Relaxed surfaces of La3In2Ga3O12 (Ia-3d)

Miller indices refer to the conventional cell with roughly a = 12.9 Å. A slab's termination, or an adsorbate's site, needn't be the most stable one. Unless it was free, the lattice is the bulk crystal's, which may come from another functional.

A (210) slab (48 Ga, 32 In, 48 La and 192 O atoms), relaxed in r2SCAN with the first 120 atoms held:
320
Lattice="12.9643 0 0 0 28.9891 0 0 0 27.2554" pbc="T T F"
O 5.767 6.328 11.684
O 9.008 8.162 11.689
O 0.715 20.822 11.684
O 10.438 22.656 11.689
O 7.711 10.836 11.764
O 11.735 25.33 11.764
O 12.551 4.318 12.129
O 0.715 7.067 12.053
O 6.896 18.813 12.129
O 5.767 21.562 12.053
La 1.621 2.899 12.219
Ga 4.862 2.899 12.219
La 8.103 2.899 12.219
Ga 11.344 2.899 12.219
La 3.241 6.523 12.219
Ga 9.723 6.523 12.219
In 3.241 10.146 12.219
In 9.723 10.146 12.219
La 3.241 13.77 12.219
Ga 9.723 13.77 12.219
Ga 1.621 17.393 12.219
La 4.862 17.393 12.219
Ga 8.103 17.393 12.219
La 11.344 17.393 12.219
La 3.241 21.017 12.219
Ga 9.723 21.017 12.219
In 3.241 24.641 12.219
In 9.723 24.641 12.219
La 3.241 28.264 12.219
Ga 9.723 28.264 12.219
O 12.551 1.48 12.308
O 6.896 15.974 12.308
O 5.767 13.225 12.384
O 0.715 27.72 12.384
O 11.735 9.457 12.673
O 10.438 12.131 12.748
O 7.711 23.951 12.673
O 9.008 26.625 12.748
O 0.715 13.965 12.754
O 5.767 28.459 12.754
La 0 11.596 12.943
Ga 6.482 11.596 12.943
Ga 0 26.09 12.943
La 6.482 26.09 12.943
O 3.655 1.71 12.998
O 8.494 5.343 12.978
O 5.253 10.196 13.043
O 2.828 16.204 12.998
O 10.952 19.838 12.978
O 1.229 24.691 13.043
O 6.069 3.679 13.408
O 0.413 18.173 13.408
O 2.526 11.761 13.488
O 3.956 26.255 13.488
O 10.137 2.989 13.638
O 10.952 6.622 13.618
O 9.31 17.483 13.638
O 8.494 21.117 13.618
O 2.012 4.974 13.718
In 0 5.798 13.668
In 6.482 5.798 13.668
O 2.828 8.607 13.698
O 4.47 19.468 13.718
In 0 20.292 13.668
In 6.482 20.292 13.668
O 3.655 23.102 13.698
O 9.008 14.329 13.848
O 10.438 28.824 13.848
O 6.896 7.917 13.928
O 12.551 22.412 13.928
O 7.711 1.399 14.293
O 9.31 9.886 14.338
O 11.735 15.894 14.293
O 10.137 24.38 14.338
La 0 0 14.393
Ga 6.482 0 14.393
O 4.47 6.252 14.357
Ga 0 14.495 14.393
La 6.482 14.495 14.393
O 2.012 20.747 14.357
O 7.197 12.126 14.582
O 3.956 13.96 14.587
O 12.25 26.62 14.582
O 2.526 28.454 14.587
O 1.229 2.139 14.663
O 5.253 16.634 14.663
O 0.413 10.116 15.028
O 12.25 12.865 14.952
O 6.069 24.61 15.028
O 7.197 27.36 14.952
In 3.241 1.449 15.117
In 9.723 1.449 15.117
Ga 3.241 5.073 15.117
La 9.723 5.073 15.117
Ga 1.621 8.697 15.117
La 4.862 8.697 15.117
Ga 8.103 8.697 15.117
La 11.344 8.697 15.117
Ga 3.241 12.32 15.117
La 9.723 12.32 15.117
In 3.241 15.944 15.117
In 9.723 15.944 15.117
Ga 3.241 19.568 15.117
La 9.723 19.568 15.117
La 1.621 23.191 15.117
Ga 4.862 23.191 15.117
La 8.103 23.191 15.117
Ga 11.344 23.191 15.117
Ga 3.241 26.815 15.117
La 9.723 26.815 15.117
O 0.413 7.278 15.207
O 6.069 21.772 15.207
O 12.25 4.528 15.283
O 7.197 19.023 15.283
O 5.253 0.76 15.572
O 3.956 3.434 15.647
O 1.229 15.255 15.572
O 2.526 17.928 15.647
O 7.197 5.268 15.652
O 12.25 19.762 15.652
O 4.587 7.784 7.912
O 1.895 22.279 7.912
O 8.214 9.46 8.043
O 11.232 23.955 8.043
In 0.092 8.946 8.12
O 12.503 10.884 8.137
O 3.605 11.81 8.067
In 6.39 23.44 8.12
O 6.943 25.378 8.137
O 2.877 26.304 8.067
O 8.883 2.799 8.176
In 6.327 8.688 8.156
O 10.563 17.294 8.176
In 0.155 23.183 8.156
O 3.875 2.419 8.569
La 6.566 2.756 8.579
O 11.736 4.33 8.615
O 2.021 9.135 8.613
O 10.045 12.802 8.621
O 2.607 16.913 8.569
La 12.88 17.251 8.579
O 7.71 18.824 8.615
O 4.461 23.629 8.613
O 9.402 27.296 8.621
O 7.246 0.657 8.924
O 5.321 4.848 8.946
O 12.201 15.151 8.924
O 1.161 19.343 8.946
Ga 12.733 2.861 8.975
Ga 6.714 17.355 8.975
O 12.174 1.217 9.059
O 7.273 15.711 9.059
La 9.582 0.65 9.172
Ga 3.313 7.952 9.19
La 1.76 11.639 9.182
La 9.864 15.145 9.172
Ga 3.169 22.447 9.19
La 4.722 26.133 9.182
In 3.356 4.347 9.345
Ga 11.317 11.705 9.323
In 3.126 18.842 9.345
Ga 8.13 26.2 9.323
In 9.73 4.222 9.394
La 9.616 8.174 9.363
Ga 4.818 11.685 9.386
La 8.086 11.661 9.373
O 6.143 12.947 9.359
In 9.717 18.716 9.394
La 9.83 22.668 9.363
Ga 1.664 26.179 9.386
La 11.361 26.155 9.373
O 0.339 27.442 9.359
Ga 3.416 1.017 9.54
O 7.296 7.282 9.496
Ga 3.066 15.511 9.54
O 12.151 21.776 9.496
O 5.935 10.187 9.584
O 0.547 24.682 9.584
O 1.247 3.669 9.69
O 2.468 6.278 9.651
O 5.236 18.164 9.69
O 4.014 20.772 9.651
O 12.213 8.114 9.857
O 7.234 22.608 9.857
O 2.018 14.12 9.996
O 4.464 28.615 9.996
Ga 6.476 5.716 10.077
La 12.915 5.78 10.125
O 10.17 10.369 10.097
Ga 0.006 20.211 10.077
La 6.531 20.275 10.125
O 9.276 24.863 10.097
O 7.733 4.358 10.188
O 11.714 18.852 10.188
O 10.349 5.997 10.493
O 12.575 12.383 10.508
O 9.097 20.492 10.493
O 6.872 26.878 10.508
O 2.003 0.912 10.677
In 6.529 14.484 10.722
O 4.479 15.407 10.677
In 12.917 28.978 10.722
O 10.198 2.762 10.813
O 3.596 11.735 10.841
O 8.518 13.7 10.821
In 12.922 14.489 10.779
O 9.249 17.257 10.813
O 2.886 26.23 10.841
O 10.929 28.194 10.821
In 6.524 28.983 10.779
O 3.901 8.457 10.931
O 2.581 22.951 10.931
O 5.974 2.128 10.972
O 0.508 16.623 10.972
O 3.612 4.081 11.442
O 1.229 10.08 11.368
O 2.87 18.575 11.442
O 5.253 24.575 11.368
O 8.522 0.482 11.461
Ga 0.023 8.717 11.523
La 6.445 8.696 11.541
O 10.924 14.977 11.461
La 0.037 23.191 11.541
Ga 6.46 23.211 11.523
Ga 0.04 2.895 15.867
O 9.34 7.508 15.864
O 4.44 11.116 15.853
Ga 6.442 17.39 15.867
O 10.106 22.003 15.864
O 2.042 25.611 15.853
O 11.723 1.595 15.984
O 7.724 16.089 15.984
La 6.524 2.851 16.094
La 12.923 17.346 16.094
O 6.965 9.465 16.327
O 12.482 23.959 16.327
O 9.059 3.14 16.411
O 10.388 17.634 16.411
O 2.788 8.836 16.503
O 1.968 12.351 16.458
O 10.036 14.386 16.496
O 3.694 23.331 16.503
O 4.515 26.845 16.458
O 9.411 28.88 16.496
O 10.928 10.62 16.641
In 12.94 11.544 16.632
In 6.436 11.662 16.586
O 8.519 25.114 16.641
In 6.506 26.038 16.632
In 0.046 26.157 16.586
O 5.999 13.753 16.746
O 0.483 28.248 16.746
O 2.63 5.644 16.815
O 3.852 20.139 16.815
O 5.238 7.266 17.131
O 1.244 21.76 17.131
O 2.969 1.238 17.31
La 0.065 5.714 17.267
Ga 6.394 5.811 17.279
O 8.481 11.943 17.27
O 3.513 15.732 17.31
La 6.418 20.208 17.267
Ga 0.088 20.306 17.279
O 10.965 26.438 17.27
O 0.899 3.553 17.36
O 5.583 18.048 17.36
O 10.478 5.334 17.595
O 8.969 19.829 17.595
O 11.669 7.891 17.663
O 7.777 22.386 17.663
O 6.926 1.302 17.792
O 5.437 4.326 17.826
Ga 9.498 10.578 17.782
La 1.472 14.277 17.817
O 12.521 15.797 17.792
O 1.045 18.82 17.826
Ga 9.948 25.072 17.782
La 5.01 28.772 17.817
La 3.19 3.512 17.895
Ga 10.031 3.564 17.895
In 3.235 7.384 17.944
La 3.292 18.007 17.895
Ga 9.415 18.058 17.895
In 3.247 21.878 17.944
In 9.562 7.257 17.963
O 12.476 13.04 17.989
Ga 4.776 14.378 18.046
Ga 11.237 14.437 17.951
In 9.885 21.752 17.963
O 6.97 27.534 17.989
Ga 1.706 28.873 18.046
Ga 8.209 28.931 17.951
La 3.369 10.92 18.163
La 3.113 25.415 18.163
O 0.776 10.32 18.252
O 5.706 24.814 18.252
La 11.425 0.376 18.362
O 7.636 6.629 18.399
Ga 0.19 8.683 18.365
O 5.694 10.905 18.391
La 8.021 14.871 18.362
O 11.811 21.124 18.399
Ga 6.292 23.178 18.365
O 0.788 25.399 18.391
O 1.229 7.245 18.711
La 6.39 8.815 18.733
O 9.036 9.163 18.744
O 3.463 13.24 18.657
O 5.253 21.74 18.711
La 0.093 23.31 18.733
O 10.41 23.657 18.744
O 3.019 27.735 18.657
O 10.879 2.558 18.972
O 8.567 17.053 18.972
O 0.541 0.606 19.206
O 4.077 8.786 19.174
O 5.941 15.101 19.206
O 2.405 23.281 19.174
O 9.987 14.298 19.256
O 9.459 28.793 19.256

A (210) slab (48 Ga, 32 In, 48 La and 192 O atoms), relaxed in r2SCAN with the first 130 atoms held:
320
Lattice="12.9643 0 0 0 28.9891 0 0 0 27.1059" pbc="T T F"
O 3.655 4.088 11.439
O 1.229 10.096 11.394
O 2.828 18.583 11.439
O 5.253 24.591 11.394
O 8.494 0.454 11.459
Ga 0 8.697 11.494
La 6.482 8.697 11.494
O 10.952 14.949 11.459
La 0 23.191 11.494
Ga 6.482 23.191 11.494
O 5.767 6.328 11.684
O 9.008 8.162 11.689
O 0.715 20.822 11.684
O 10.438 22.656 11.689
O 7.711 10.836 11.764
O 11.735 25.33 11.764
O 12.551 4.318 12.129
O 0.715 7.067 12.053
O 6.896 18.813 12.129
O 5.767 21.562 12.053
La 1.621 2.899 12.219
Ga 4.862 2.899 12.219
La 8.103 2.899 12.219
Ga 11.344 2.899 12.219
La 3.241 6.523 12.219
Ga 9.723 6.523 12.219
In 3.241 10.146 12.219
In 9.723 10.146 12.219
La 3.241 13.77 12.219
Ga 9.723 13.77 12.219
Ga 1.621 17.393 12.219
La 4.862 17.393 12.219
Ga 8.103 17.393 12.219
La 11.344 17.393 12.219
La 3.241 21.017 12.219
Ga 9.723 21.017 12.219
In 3.241 24.641 12.219
In 9.723 24.641 12.219
La 3.241 28.264 12.219
Ga 9.723 28.264 12.219
O 12.551 1.48 12.308
O 6.896 15.974 12.308
O 5.767 13.225 12.384
O 0.715 27.72 12.384
O 11.735 9.457 12.673
O 10.438 12.131 12.748
O 7.711 23.951 12.673
O 9.008 26.625 12.748
O 0.715 13.965 12.754
O 5.767 28.459 12.754
La 0 11.596 12.943
Ga 6.482 11.596 12.943
Ga 0 26.09 12.943
La 6.482 26.09 12.943
O 3.655 1.71 12.998
O 8.494 5.343 12.978
O 5.253 10.196 13.043
O 2.828 16.204 12.998
O 10.952 19.838 12.978
O 1.229 24.691 13.043
O 6.069 3.679 13.408
O 0.413 18.173 13.408
O 2.526 11.761 13.488
O 3.956 26.255 13.488
O 10.137 2.989 13.638
O 10.952 6.622 13.618
O 9.31 17.483 13.638
O 8.494 21.117 13.618
O 2.012 4.974 13.718
In 0 5.798 13.668
In 6.482 5.798 13.668
O 2.828 8.607 13.698
O 4.47 19.468 13.718
In 0 20.292 13.668
In 6.482 20.292 13.668
O 3.655 23.102 13.698
O 9.008 14.329 13.848
O 10.438 28.824 13.848
O 6.896 7.917 13.928
O 12.551 22.412 13.928
O 7.711 1.399 14.293
O 9.31 9.886 14.338
O 11.735 15.894 14.293
O 10.137 24.38 14.338
La 0 0 14.393
Ga 6.482 0 14.393
O 4.47 6.252 14.357
Ga 0 14.495 14.393
La 6.482 14.495 14.393
O 2.012 20.747 14.357
O 7.197 12.126 14.582
O 3.956 13.96 14.587
O 12.25 26.62 14.582
O 2.526 28.454 14.587
O 1.229 2.139 14.663
O 5.253 16.634 14.663
O 0.413 10.116 15.028
O 12.25 12.865 14.952
O 6.069 24.61 15.028
O 7.197 27.36 14.952
In 3.241 1.449 15.117
In 9.723 1.449 15.117
Ga 3.241 5.073 15.117
La 9.723 5.073 15.117
Ga 1.621 8.697 15.117
La 4.862 8.697 15.117
Ga 8.103 8.697 15.117
La 11.344 8.697 15.117
Ga 3.241 12.32 15.117
La 9.723 12.32 15.117
In 3.241 15.944 15.117
In 9.723 15.944 15.117
Ga 3.241 19.568 15.117
La 9.723 19.568 15.117
La 1.621 23.191 15.117
Ga 4.862 23.191 15.117
La 8.103 23.191 15.117
Ga 11.344 23.191 15.117
Ga 3.241 26.815 15.117
La 9.723 26.815 15.117
O 0.413 7.278 15.207
O 6.069 21.772 15.207
O 12.25 4.528 15.283
O 7.197 19.023 15.283
O 5.253 0.76 15.572
O 3.956 3.434 15.647
O 1.229 15.255 15.572
O 2.526 17.928 15.647
O 7.197 5.268 15.652
O 12.25 19.762 15.652
O 4.527 7.814 7.877
O 1.955 22.309 7.877
O 8.102 9.553 7.984
O 11.344 24.048 7.984
O 9.739 6.156 8.058
In 6.27 8.715 8.103
O 12.498 11.014 8.099
O 3.64 11.914 8.076
O 9.708 20.651 8.058
In 0.212 23.21 8.103
O 6.949 25.509 8.099
O 2.842 26.409 8.076
O 8.878 2.741 8.202
O 10.568 17.235 8.202
In 0.112 9.146 8.356
In 6.371 23.64 8.356
La 6.613 2.786 8.548
La 12.834 17.28 8.548
O 3.859 2.419 8.57
O 11.848 4.203 8.59
O 2.065 9.197 8.577
O 10.052 12.868 8.63
O 2.623 16.914 8.57
O 7.598 18.698 8.59
O 4.417 23.692 8.577
O 9.394 27.362 8.63
O 7.216 0.661 8.914
O 5.304 4.843 8.932
O 12.231 15.156 8.914
O 1.178 19.338 8.932
Ga 12.815 2.781 9.005
Ga 6.631 17.276 9.005
O 12.218 1.149 9.069
La 1.799 11.784 9.137
O 7.229 15.644 9.069
La 4.684 26.278 9.137
La 9.602 0.725 9.172
In 9.727 4.401 9.154
La 9.522 7.931 9.165
Ga 3.304 7.951 9.195
La 9.844 15.22 9.172
In 9.72 18.896 9.154
Ga 3.178 22.446 9.195
La 9.925 22.425 9.165
In 3.348 4.36 9.337
La 8.137 11.604 9.305
In 3.135 18.855 9.337
La 11.31 26.098 9.305
Ga 4.836 11.681 9.405
Ga 11.305 11.775 9.366
O 6.18 12.904 9.383
Ga 1.646 26.175 9.405
Ga 8.142 26.27 9.366
O 0.303 27.399 9.383
Ga 3.384 1.041 9.547
O 7.134 7.346 9.536
Ga 3.098 15.536 9.547
O 12.313 21.841 9.536
O 5.87 10.158 9.617
O 0.612 24.653 9.617
O 2.471 6.289 9.666
O 4.012 20.784 9.666
O 1.305 3.6 9.786
O 12.213 8.102 9.841
O 5.177 18.095 9.786
O 7.233 22.596 9.841
O 2.045 14.148 10.023
O 4.437 28.642 10.023
Ga 6.468 5.704 10.058
La 12.794 5.723 10.082
O 10.214 10.447 10.124
Ga 0.014 20.199 10.058
La 6.653 20.217 10.082
O 9.233 24.942 10.124
O 7.727 4.36 10.198
O 11.72 18.855 10.198
O 12.612 12.4 10.546
O 6.834 26.894 10.546
O 2 0.884 10.719
O 10.514 5.923 10.7
In 6.544 14.451 10.71
O 4.482 15.378 10.719
O 8.933 20.417 10.7
In 12.903 28.946 10.71
In 6.518 0.012 10.752
O 10.173 2.843 10.813
In 12.929 14.507 10.752
O 9.273 17.338 10.813
O 3.582 11.758 10.855
O 8.512 13.692 10.868
O 2.9 26.253 10.855
O 10.935 28.186 10.868
O 5.991 2.119 11.019
O 3.859 8.455 10.958
O 0.491 16.614 11.019
O 2.624 22.949 10.958
Ga 0.056 2.917 15.848
Ga 6.427 17.412 15.848
La 6.45 2.945 15.92
O 9.339 7.505 15.91
O 4.435 11.137 15.903
La 0.032 17.44 15.92
O 10.108 22 15.91
O 2.047 25.631 15.903
O 11.725 1.608 16.065
O 7.722 16.102 16.065
O 9.006 3.101 16.382
O 7.014 9.491 16.371
O 10.44 17.596 16.382
O 12.433 23.985 16.371
O 2.773 8.856 16.53
O 1.967 12.359 16.491
O 3.709 23.351 16.53
O 4.515 26.853 16.491
In 12.946 11.528 16.619
In 6.443 11.651 16.577
O 9.979 14.425 16.649
In 6.501 26.023 16.619
In 0.039 26.145 16.577
O 9.467 28.919 16.649
O 10.909 10.648 16.66
O 8.537 25.142 16.66
O 2.634 5.641 16.833
O 6.021 13.764 16.798
O 3.848 20.136 16.833
O 0.462 28.258 16.798
La 0.076 5.73 17.229
O 5.252 7.278 17.156
La 6.406 20.225 17.229
O 1.23 21.773 17.156
O 2.967 1.237 17.325
Ga 6.403 5.814 17.283
O 3.515 15.731 17.325
Ga 0.08 20.308 17.283
O 0.874 3.553 17.386
O 8.491 12.008 17.366
O 5.608 18.047 17.386
O 10.956 26.503 17.366
Ga 7.934 0.065 17.527
Ga 11.512 14.559 17.527
O 10.477 5.207 17.716
O 11.658 7.857 17.707
O 8.97 19.701 17.716
O 7.789 22.351 17.707
O 6.814 1.408 17.8
O 5.417 4.342 17.814
Ga 9.452 10.546 17.758
La 1.59 14.278 17.802
O 12.633 15.903 17.8
O 1.065 18.837 17.814
Ga 9.994 25.041 17.758
La 4.893 28.772 17.802
La 3.2 3.542 17.896
Ga 9.925 3.463 17.92
In 3.239 7.392 17.947
La 3.283 18.037 17.896
Ga 9.521 17.957 17.92
In 3.243 21.886 17.947
In 9.569 7.211 17.987
O 12.435 13.085 17.989
In 9.877 21.705 17.987
O 7.012 27.58 17.989
Ga 4.773 14.414 18.082
Ga 1.71 28.908 18.082
La 11.595 0.346 18.207
La 3.389 10.896 18.166
La 7.851 14.841 18.207
La 3.093 25.39 18.166
O 0.728 10.339 18.276
O 5.754 24.833 18.276
O 7.641 6.605 18.429
Ga 0.183 8.681 18.376
O 5.711 10.916 18.409
O 11.806 21.099 18.429
Ga 6.3 23.176 18.376
O 0.771 25.411 18.409
O 1.236 7.257 18.722
La 6.405 8.81 18.734
O 3.487 13.253 18.698
O 5.246 21.752 18.722
La 0.077 23.305 18.734
O 2.995 27.748 18.698
O 9.032 9.146 18.758
O 10.414 23.641 18.758
O 10.357 2.146 18.951
O 9.089 16.641 18.951
O 0.534 0.712 19.178
O 4.082 8.796 19.187
O 5.948 15.207 19.178
O 2.401 23.29 19.187

A (210) slab (48 Ga, 32 In, 48 La and 192 O atoms), relaxed in r2SCAN:
320
Lattice="12.9643 0 0 0 28.9891 0 0 0 27.2357" pbc="T T F"
In 0.025 26.187 7.62
In 4.4 27.134 7.769
O 3.765 0.044 7.893
O 4.468 25.176 7.854
O 2.847 13.495 8.124
O 8.951 20.153 8.065
O 10.562 5.8 8.189
O 7.02 13.753 8.153
O 12.545 28.262 8.154
O 2.601 5.331 8.534
La 12.917 5.736 8.47
O 4.019 19.737 8.498
La 6.638 20.138 8.512
O 2.124 26.609 8.478
O 10.022 1.31 8.643
O 3.476 12.238 8.605
O 9.543 15.707 8.613
O 11.802 21.641 8.552
O 7.821 7.389 8.659
O 1.152 7.706 8.804
Ga 6.773 5.963 8.949
O 7.344 18.04 8.857
Ga 12.85 20.211 8.902
O 5.383 22.258 8.88
O 12.18 3.653 8.987
O 12.32 18.549 8.957
O 7.267 4.289 9.072
O 11.149 9.213 9.124
La 9.68 18.04 9.071
Ga 3.135 25.186 9.14
Ga 11.28 0.099 9.201
La 9.857 3.81 9.177
La 5.124 14.042 9.172
Ga 8.261 14.533 9.202
O 0.708 15.819 9.247
O 5.941 27.779 9.19
La 1.577 28.939 9.209
O 6.063 1.635 9.278
In 3.092 7.24 9.347
O 0.746 10.414 9.293
In 9.797 21.546 9.306
In 3.447 21.639 9.289
La 9.761 25.433 9.302
Ga 4.838 0.342 9.416
In 9.956 7.378 9.433
Ga 2.517 10.763 9.391
La 9.521 10.881 9.394
O 7.55 24.671 9.399
La 8.069 0.392 9.473
Ga 1.715 14.289 9.498
La 11.528 14.681 9.526
Ga 3.605 18.336 9.498
O 5.23 6.686 9.637
O 3.716 9.299 9.646
O 1.363 21.017 9.586
O 2.458 23.549 9.607
O 0.329 13.126 9.654
Ga 2.687 4.092 9.821
Ga 12.923 8.732 9.828
O 12.209 25.511 9.782
O 7.244 10.988 9.895
O 4.573 16.877 9.89
Ga 6.608 23.151 9.94
O 9.998 27.772 9.862
O 1.979 2.38 9.964
O 9.515 13.239 9.977
La 12.956 23.189 9.972
La 6.482 8.779 10.102
O 7.788 21.709 10.105
O 11.979 6.982 10.346
O 10.358 23.365 10.344
O 12.508 0.748 10.489
O 7.021 15.182 10.513
In 0.191 17.385 10.593
O 2.189 18.287 10.638
O 3.578 0.159 10.738
In 12.916 2.848 10.741
In 6.392 3.141 10.674
O 8.908 8.885 10.693
In 6.606 17.286 10.653
O 10.264 20.083 10.73
O 8.424 2.281 10.837
O 4.291 3.907 10.804
O 9.304 5.789 10.844
O 3.029 14.541 10.777
O 11.122 16.659 10.786
O 3.9 25.853 10.767
O 1.091 4.802 10.881
O 6.013 19.444 10.919
La 6.444 26.1 11.13
O 2.536 11.392 11.181
O 1.232 27.501 11.263
La 0.059 11.576 11.392
O 5.336 12.921 11.357
O 8.607 17.834 11.377
O 3.712 21.458 11.385
Ga 0.013 26.101 11.366
O 10.958 3.444 11.506
O 2.914 7.013 11.501
Ga 6.558 11.554 11.51
O 9.092 25.583 11.527
O 10.455 11.052 11.598
O 5.832 23.783 11.557
O 7.682 28.283 11.613
O 0.62 9.171 11.651
O 11.756 13.816 11.824
O 12.596 21.72 11.937
O 0.764 24.471 11.922
O 6.873 7.261 12.142
O 5.76 9.963 12.108
La 3.349 16.571 12.149
Ga 9.851 16.702 12.137
La 8.145 20.2 12.128
Ga 11.441 20.232 12.133
La 3.305 23.899 12.102
Ga 9.702 23.889 12.054
In 3.223 27.499 12.091
In 9.719 27.602 12.053
La 3.208 2.175 12.221
Ga 9.687 2.291 12.188
La 11.365 5.78 12.243
Ga 8.119 5.863 12.24
La 3.222 9.422 12.234
Ga 9.75 9.437 12.237
In 9.801 13.079 12.17
O 12.718 18.883 12.169
La 1.715 20.285 12.207
Ga 4.935 20.269 12.178
O 5.721 1.691 12.304
O 6.865 4.464 12.301
Ga 1.701 5.822 12.307
In 3.335 13.027 12.251
O 0.827 16.134 12.334
La 4.862 5.85 12.368
O 11.739 26.897 12.509
O 10.372 0.598 12.63
O 7.81 12.341 12.642
O 9.123 15.068 12.705
O 5.85 16.833 12.651
Ga 6.424 0.023 12.813
O 0.67 2.395 12.769
O 5.254 27.569 12.802
La 12.961 0.016 12.882
Ga 0.089 14.515 12.944
La 6.594 14.505 12.884
O 8.514 22.745 12.871
O 10.936 8.248 13.027
O 1.282 13.107 13.045
O 3.712 19.1 12.952
O 2.878 4.635 13.133
O 6.142 21.085 13.298
O 2.495 0.117 13.396
O 0.433 6.514 13.428
O 10.989 23.994 13.389
O 4.099 14.63 13.478
O 10.219 20.385 13.502
In 0.026 23.175 13.524
In 0.023 8.672 13.635
O 8.516 9.534 13.648
O 2.033 22.354 13.588
In 6.505 23.216 13.601
O 2.834 25.961 13.565
O 9.317 5.927 13.671
In 6.508 8.713 13.711
O 3.737 11.503 13.734
O 8.977 2.782 13.84
O 4.506 7.894 13.847
O 10.582 17.258 13.758
O 6.915 25.374 13.807
O 12.624 10.803 13.937
O 9.36 27.253 14.102
O 7.764 18.781 14.191
O 4.454 23.64 14.209
O 10.194 12.788 14.284
Ga 6.571 17.373 14.292
La 6.479 2.883 14.354
Ga 12.906 2.876 14.422
O 11.736 4.319 14.434
O 2.032 9.143 14.365
La 0.112 17.383 14.352
O 7.152 0.504 14.467
O 2.641 16.82 14.531
O 3.89 2.3 14.606
O 12.332 15.055 14.584
O 1.328 19.547 14.593
O 5.257 4.991 14.727
O 12.204 1.208 14.931
O 7.309 15.755 14.902
La 11.344 26.038 14.867
Ga 8.184 26.066 14.928
O 0.383 27.425 14.935
Ga 3.205 0.608 15.048
La 9.69 0.724 15.014
La 8.197 11.603 15.029
In 9.817 18.861 14.985
Ga 3.268 22.451 14.998
La 9.705 22.467 15.001
Ga 1.636 26.025 14.996
La 4.883 26.108 14.993
In 9.706 4.389 15.145
La 9.788 7.989 15.133
Ga 11.417 11.619 15.058
La 1.662 11.688 15.108
Ga 4.959 11.656 15.103
O 6.236 13.005 15.067
Ga 3.369 15.186 15.099
La 9.831 15.317 15.086
In 3.319 18.809 15.065
O 12.242 21.925 15.128
O 0.39 24.627 15.094
In 3.236 4.286 15.182
Ga 3.219 7.999 15.182
O 7.246 7.417 15.313
O 6.114 10.168 15.299
O 5.274 18.072 15.411
O 1.199 3.606 15.623
O 3.972 20.837 15.638
O 7.103 22.717 15.585
O 2.61 6.305 15.708
O 12.314 8.105 15.679
Ga 0.076 20.334 15.726
O 9.396 24.875 15.735
O 4.475 28.444 15.73
La 6.542 20.312 15.844
Ga 6.496 5.787 15.869
O 10.194 10.43 15.851
O 2.125 14.054 15.859
O 11.818 18.967 15.878
O 7.714 4.387 15.972
La 12.926 5.788 16.106
O 9.018 20.496 16.055
O 12.495 12.444 16.317
O 1.942 0.618 16.399
O 4.64 15.229 16.45
O 2.822 26.099 16.392
O 7.573 27.086 16.355
O 10.773 27.981 16.432
In 6.434 0.051 16.494
O 10.06 2.74 16.498
O 10.382 6.035 16.469
O 3.781 11.805 16.506
O 9.511 17.347 16.458
O 2.426 23.003 16.543
O 8.671 13.601 16.598
In 6.673 14.503 16.643
In 0.124 14.602 16.583
In 12.874 28.747 16.562
O 6.026 2.151 16.747
O 0.539 16.706 16.723
O 3.876 8.523 16.892
O 5.497 24.906 16.889
O 1.306 10.179 17.131
La 0 23.109 17.134
O 8.461 0.519 17.272
Ga 0.125 8.737 17.296
La 6.474 8.699 17.263
O 11.055 15.011 17.345
O 3.033 18.649 17.259
O 0.762 20.9 17.341
O 3.516 4.116 17.374
Ga 6.44 23.156 17.408
Ga 9.169 27.796 17.415
O 5.727 6.377 17.454
O 8.94 8.339 17.628
O 7.845 10.871 17.65
O 6.811 18.762 17.581
O 10.199 22.589 17.589
O 11.713 25.202 17.599
Ga 10.088 13.552 17.738
La 5.046 17.207 17.71
Ga 8.197 17.599 17.737
La 1.586 2.507 17.763
Ga 11.32 2.557 17.82
O 1.068 7.217 17.837
La 3.038 21.007 17.841
Ga 8.999 21.125 17.845
In 3.474 24.51 17.803
La 3.279 6.455 17.934
In 9.929 10.249 17.946
In 3.315 10.342 17.93
O 7.228 21.474 17.942
In 9.574 24.648 17.889
O 12.546 1.264 17.957
Ga 4.798 2.8 18.034
La 8.059 2.949 18.026
O 12.423 4.109 18.045
O 7.191 16.069 17.989
Ga 1.779 17.355 18.034
Ga 9.617 6.702 18.096
La 11.606 17.846 18.063
O 4.667 22.675 18.112
La 3.375 28.078 18.059
La 3.197 13.848 18.165
O 0.785 27.599 18.164
O 5.698 28.235 18.249
Ga 6.368 11.677 18.334
O 5.838 13.339 18.279
Ga 0.291 25.925 18.287
O 11.865 9.631 18.355
O 0.862 13.848 18.378
O 7.634 24.182 18.432
O 3.54 1.589 18.593
O 3.061 16.181 18.622
O 9.958 19.65 18.631
O 1.339 24.499 18.577
O 5.32 10.247 18.684
La 0.155 11.751 18.723
O 10.501 12.151 18.738
O 9.084 26.557 18.701
O 8.606 5.279 18.758
La 6.434 26.152 18.766
O 4.08 26.088 19.047
O 6.062 3.626 19.082
O 0.538 18.135 19.083
O 9.33 18.393 19.112
O 2.469 11.735 19.17
O 10.247 2.855 19.343
O 10.95 6.712 19.382
In 10.882 4.754 19.467
In 6.507 5.701 19.616
